Relaxed structures: I4/mmm WSi2(001) on Cmcm YGe(010)

10 cells of WSi2(001) on 6 of YGe(010), with [1-10] along [102]; the film is strained by +2.0% and −3.4% in the plane and +0.4% along its normal. The learned potential PET-MAD placed the film on the substrate, for up to three pairs of terminations. DFT then relaxed up to 6 Å on each side of the interface, with the rest of the substrate held and the rest of the film rigid, and the same atoms of each slab alone.

The interface (36 Ge, 60 Si, 30 W and 36 Y atoms), relaxed in r2SCAN+rVV10:
162
Lattice="7.8845 4.2763 0 -7.8845 8.5527 0 0 0 40.32" pbc="T T F"
Y -2.965 4.282 7.064
Y 0.978 4.282 7.064
Y 4.92 4.282 7.064
Y -6.907 8.559 7.064
Y -2.965 8.559 7.064
Y 0.978 8.559 7.064
Ge -0.993 2.143 7.502
Ge 2.949 2.143 7.502
Ge -4.935 6.419 7.502
Ge -0.993 6.419 7.502
Ge 2.949 6.419 7.502
Ge -0.993 10.695 7.502
Ge 0.981 2.14 9.355
Ge -2.961 6.416 9.355
Ge 0.981 6.416 9.355
Ge 4.923 6.416 9.355
Ge -2.961 10.693 9.355
Ge 0.981 10.693 9.355
Y -0.989 4.277 9.939
Y 2.953 4.277 9.939
Y 6.896 4.277 9.939
Y -4.931 8.554 9.939
Y -0.989 8.554 9.939
Y 2.953 8.554 9.939
Y 0.986 2.138 12.316
Y -2.957 6.415 12.316
Y 0.986 6.415 12.316
Y 4.928 6.415 12.316
Y -2.957 10.691 12.316
Y 0.986 10.691 12.316
Ge -0.986 4.276 12.891
Ge 2.957 4.276 12.891
Ge 6.899 4.276 12.891
Ge -4.928 8.553 12.891
Ge -0.986 8.553 12.891
Ge 2.957 8.553 12.891
Ge -2.957 4.276 14.7
Ge 0.986 4.276 14.7
Ge 4.928 4.276 14.7
Ge -6.899 8.553 14.7
Ge -2.957 8.553 14.7
Ge 0.986 8.553 14.7
Y -0.986 2.138 15.275
Y 2.957 2.138 15.275
Y -4.928 6.415 15.275
Y -0.986 6.415 15.275
Y 2.957 6.415 15.275
Y -0.986 10.691 15.275
Y -2.974 4.243 17.651
Y 0.961 4.261 17.669
Y 4.929 4.276 17.671
Y -6.872 8.568 17.669
Y -2.936 8.586 17.651
Y 0.987 8.553 17.682
Ge -0.965 2.126 18.234
Ge 2.94 2.15 18.234
Ge -4.898 6.406 18.232
Ge -1.011 6.423 18.23
Ge 2.947 6.413 18.245
Ge -0.974 10.693 18.245
Ge -2.953 6.414 19.926
Ge 0.921 6.423 19.995
Ge 4.925 6.371 19.954
Ge -2.95 10.736 19.955
Ge 1.054 10.685 19.996
Ge 0.988 2.138 20.052
Y 6.939 4.127 20.747
Y -1.207 4.253 20.686
Y 2.919 4.429 20.748
Y -4.7 8.575 20.685
Y 2.918 8.514 20.781
Y -0.94 8.593 20.782
Si 2.844 2.765 22.85
Si 3.815 6.308 22.84
Si 0.731 7.073 22.834
Si 1.254 10.038 22.834
Si -1.83 10.802 22.84
Si -0.857 1.512 22.852
Si 0.151 3.96 22.947
Si -3.224 4.986 22.867
Si -2.679 7.845 22.867
Si -6.049 8.878 22.949
W 4.935 4.279 24.099
W 1.844 5.164 24.24
W -1.31 6.008 24.167
W -4.59 6.825 24.168
W 2.594 8.167 24.197
W -0.609 8.944 24.198
W 0.141 11.948 24.24
W -2.13 3.08 24.256
W -3.769 9.754 24.257
W 0.993 2.142 24.427
Si 3.02 3.23 25.471
Si -0.157 4.114 25.515
Si -3.34 4.971 25.473
Si 6.851 5.329 25.472
Si 3.803 6.228 25.456
Si 0.645 7.061 25.476
Si -2.559 7.863 25.473
Si -5.742 8.722 25.516
Si 1.34 10.05 25.476
Si -1.817 10.883 25.456
Si -2.148 3.002 26.808
Si 4.935 4.279 26.781
Si 1.803 5.136 26.803
Si -1.357 5.996 26.805
Si -4.543 6.839 26.805
Si 2.577 8.125 26.799
Si -0.592 8.986 26.799
Si -3.751 9.834 26.808
Si 0.182 11.976 26.803
Si 0.993 2.141 26.863
W -0.979 1.072 28.129
W 2.964 3.21 28.129
W -0.19 4.066 28.129
W -3.344 4.921 28.129
W 3.752 6.204 28.129
W 0.598 7.059 28.129
W -2.556 7.914 28.129
W -5.709 8.77 28.129
W 1.387 10.053 28.129
W -1.767 10.908 28.129
Si 0.994 2.14 29.424
Si -2.16 2.995 29.424
Si 4.936 4.278 29.424
Si 1.782 5.133 29.424
Si -1.372 5.989 29.424
Si -4.525 6.844 29.424
Si 2.571 8.127 29.424
Si -0.583 8.982 29.424
Si -3.737 9.837 29.424
Si 0.205 11.975 29.424
Si -0.976 1.071 30.734
Si 2.966 3.209 30.734
Si -0.188 4.065 30.734
Si -3.342 4.92 30.734
Si 3.754 6.203 30.734
Si 0.601 7.058 30.734
Si -2.553 7.913 30.734
Si -5.707 8.769 30.734
Si 1.389 10.052 30.734
Si -1.765 10.907 30.734
W 0.994 2.142 31.979
W -2.16 2.997 31.979
W 4.936 4.28 31.979
W 1.783 5.135 31.979
W -1.371 5.991 31.979
W -4.525 6.846 31.979
W 2.571 8.129 31.979
W -0.583 8.984 31.979
W -3.737 9.839 31.979
W 0.206 11.977 31.979
Si -0.975 1.074 33.28
Si 2.967 3.212 33.28
Si -0.187 4.067 33.28
Si -3.34 4.923 33.28
Si 3.756 6.206 33.28
Si 0.602 7.061 33.28
Si -2.552 7.916 33.28
Si -5.706 8.771 33.28
Si 1.39 10.054 33.28
Si -1.764 10.91 33.28

The strained slab of I4/mmm WSi2(001) alone (60 Si and 30 W atoms), relaxed in r2SCAN+rVV10:
90
Lattice="7.8845 4.2763 0 -7.8845 8.5527 0 0 0 24" pbc="T T F"
Si -0.978 1.075 6.817
Si 2.964 3.213 6.817
Si -0.189 4.069 6.817
Si -3.343 4.924 6.817
Si 3.753 6.207 6.817
Si 0.599 7.062 6.817
Si -2.555 7.917 6.817
Si -5.709 8.773 6.817
Si 1.387 10.055 6.817
Si -1.766 10.911 6.817
W 0.993 2.144 8.119
W -2.161 2.999 8.119
W 4.936 4.282 8.119
W 1.782 5.138 8.119
W -1.372 5.993 8.119
W -4.526 6.848 8.119
W 2.57 8.131 8.119
W -0.584 8.986 8.119
W -3.737 9.842 8.119
W 0.205 11.98 8.119
Si -0.978 1.075 9.374
Si 2.964 3.213 9.374
Si -0.189 4.069 9.374
Si -3.343 4.924 9.374
Si 3.753 6.207 9.374
Si 0.599 7.062 9.374
Si -2.555 7.917 9.374
Si -5.709 8.773 9.374
Si 1.387 10.055 9.374
Si -1.766 10.911 9.374
Si 0.993 2.143 10.68
Si -2.16 2.999 10.68
Si 4.936 4.282 10.68
Si 1.782 5.137 10.68
Si -1.372 5.992 10.68
Si -4.526 6.847 10.68
Si 2.57 8.13 10.68
Si -0.584 8.986 10.68
Si -3.737 9.841 10.68
Si 0.205 11.979 10.68
W -0.978 1.074 11.999
W 2.964 3.213 11.999
W -0.189 4.068 11.999
W -3.343 4.923 11.999
W 3.753 6.206 11.999
W 0.599 7.061 11.999
W -2.555 7.917 11.999
W -5.709 8.772 11.999
W 1.388 10.055 11.999
W -1.766 10.91 11.999
Si 0.995 2.142 13.294
Si -2.159 2.997 13.294
Si 4.937 4.28 13.294
Si 1.783 5.135 13.294
Si -1.371 5.991 13.294
Si -4.525 6.846 13.294
Si 2.571 8.129 13.294
Si -0.582 8.984 13.294
Si -3.736 9.839 13.294
Si 0.206 11.978 13.294
Si -0.976 1.073 14.605
Si 2.967 3.212 14.605
Si -0.187 4.067 14.605
Si -3.341 4.922 14.605
Si 3.755 6.205 14.605
Si 0.601 7.06 14.605
Si -2.552 7.916 14.605
Si -5.706 8.771 14.605
Si 1.39 10.054 14.605
Si -1.764 10.909 14.605
W 0.995 2.144 15.85
W -2.159 2.999 15.85
W 4.937 4.282 15.85
W 1.783 5.138 15.85
W -1.371 5.993 15.85
W -4.524 6.848 15.85
W 2.572 8.131 15.85
W -0.582 8.986 15.85
W -3.736 9.841 15.85
W 0.206 11.98 15.85
Si -0.974 1.076 17.15
Si 2.968 3.214 17.15
Si -0.186 4.07 17.15
Si -3.34 4.925 17.15
Si 3.756 6.208 17.15
Si 0.603 7.063 17.15
Si -2.551 7.918 17.15
Si -5.705 8.774 17.15
Si 1.391 10.056 17.15
Si -1.763 10.912 17.15

The interface (36 Ge, 60 Si, 30 W and 36 Y atoms), relaxed in r2SCAN+rVV10:
162
Lattice="7.8845 4.2763 0 -7.8845 8.5527 0 0 0 40.32" pbc="T T F"
Ge -2.963 4.275 6.972
Ge 0.979 4.275 6.972
Ge 4.922 4.275 6.972
Ge -6.905 8.552 6.972
Ge -2.963 8.552 6.972
Ge 0.979 8.552 6.972
Y -0.992 2.137 7.201
Y 2.95 2.137 7.201
Y -4.934 6.414 7.201
Y -0.992 6.414 7.201
Y 2.95 6.414 7.201
Y -0.992 10.69 7.201
Y -2.958 4.274 9.792
Y 0.985 4.274 9.792
Y 4.927 4.274 9.792
Y -6.9 8.551 9.792
Y -2.958 8.551 9.792
Y 0.985 8.551 9.792
Ge -0.986 2.138 10.411
Ge 2.956 2.138 10.411
Ge -4.928 6.414 10.411
Ge -0.986 6.414 10.411
Ge 2.956 6.414 10.411
Ge -0.986 10.691 10.411
Ge 0.986 2.138 12.182
Ge -2.957 6.415 12.182
Ge 0.986 6.415 12.182
Ge 4.928 6.415 12.182
Ge -2.957 10.691 12.182
Ge 0.986 10.691 12.182
Y -0.986 4.276 12.757
Y 2.957 4.276 12.757
Y 6.899 4.276 12.757
Y -4.928 8.553 12.757
Y -0.986 8.553 12.757
Y 2.957 8.553 12.757
Y 0.986 2.138 15.141
Y -2.957 6.415 15.141
Y 0.986 6.415 15.141
Y 4.928 6.415 15.141
Y -2.957 10.691 15.141
Y 0.986 10.691 15.141
Ge -0.986 4.276 15.716
Ge 2.957 4.276 15.716
Ge 6.899 4.276 15.716
Ge -4.928 8.553 15.716
Ge -0.986 8.553 15.716
Ge 2.957 8.553 15.716
Ge -2.934 4.288 17.541
Ge 0.965 4.295 17.517
Ge 4.907 4.282 17.523
Ge -6.873 8.548 17.529
Ge -2.937 8.544 17.489
Ge 0.973 8.55 17.545
Y -0.978 2.114 18.034
Y -0.983 10.72 18.043
Y 2.955 2.146 18.081
Y -4.912 6.407 18.114
Y 2.949 6.424 18.085
Y -0.986 6.421 18.226
Y -3.057 8.645 20.494
Y -2.902 4.123 20.625
Y 1.082 4.237 20.611
Y 0.983 8.734 20.628
Ge -0.896 2.088 20.713
Y 4.926 4.335 20.726
Y -6.905 8.477 20.712
Ge -1.073 10.724 20.75
Ge 2.932 2.132 20.887
Ge 2.849 6.474 20.885
Ge -4.749 6.379 21.009
Ge -1.028 6.473 21.414
Si -0.789 1.541 22.995
Si 3.193 3.597 23.013
Si -3.073 5.521 23.016
Si 4.024 6.609 23.012
Si 0.854 7.386 23.032
Si -5.389 9.397 23.032
Si 1.638 10.592 23.003
Si -1.359 11.427 23.001
Si -0.126 4.543 23.059
Si -2.109 8.409 23.066
W -1.951 3.465 24.349
W 5.174 4.711 24.283
W 2.043 5.574 24.335
W -4.244 7.368 24.318
W -7.345 8.235 24.291
W 1.222 2.661 24.371
W -1.108 6.472 24.388
W 2.823 8.61 24.364
W -0.266 9.488 24.355
W -3.421 10.311 24.365
Si -0.743 1.554 25.605
Si 3.241 3.664 25.619
Si 0.052 4.551 25.63
Si -3.094 5.397 25.613
Si 3.981 6.669 25.602
Si 0.874 7.548 25.618
Si -2.267 8.403 25.626
Si -5.427 9.293 25.619
Si 1.696 10.56 25.599
Si -1.448 11.401 25.606
Si 1.251 2.629 26.927
Si -1.905 3.482 26.924
Si 5.201 4.765 26.921
Si 2.043 5.613 26.925
Si -1.106 6.476 26.938
Si -4.251 7.337 26.92
Si -7.401 8.19 26.922
Si 2.837 8.614 26.913
Si -0.301 9.47 26.924
Si -3.453 10.325 26.925
W -0.709 1.558 28.242
W 3.233 3.697 28.242
W 0.079 4.552 28.242
W -3.074 5.407 28.242
W 4.022 6.69 28.242
W 0.868 7.545 28.242
W -2.286 8.401 28.242
W -5.44 9.256 28.242
W 1.656 10.539 28.242
W -1.497 11.394 28.242
Si 1.264 2.626 29.537
Si -1.89 3.481 29.537
Si 5.206 4.764 29.537
Si 2.052 5.62 29.537
Si -1.102 6.475 29.537
Si -4.256 7.33 29.537
Si -7.409 8.185 29.537
Si 2.84 8.613 29.537
Si -0.313 9.468 29.537
Si -3.467 10.323 29.537
Si -0.707 1.558 30.848
Si 3.236 3.696 30.848
Si 0.082 4.551 30.848
Si -3.072 5.406 30.848
Si 4.024 6.689 30.848
Si 0.87 7.545 30.848
Si -2.284 8.4 30.848
Si -5.437 9.255 30.848
Si 1.659 10.538 30.848
Si -1.495 11.393 30.848
W 1.264 2.628 32.093
W -1.89 3.483 32.093
W 5.206 4.766 32.093
W 2.052 5.622 32.093
W -1.102 6.477 32.093
W -4.256 7.332 32.093
W -7.409 8.187 32.093
W 2.841 8.615 32.093
W -0.313 9.47 32.093
W -3.467 10.325 32.093
Si -0.705 1.56 33.393
Si 3.237 3.698 33.393
Si 0.083 4.554 33.393
Si -3.071 5.409 33.393
Si 4.025 6.692 33.393
Si 0.871 7.547 33.393
Si -2.282 8.402 33.393
Si -5.436 9.258 33.393
Si 1.66 10.541 33.393
Si -1.494 11.396 33.393
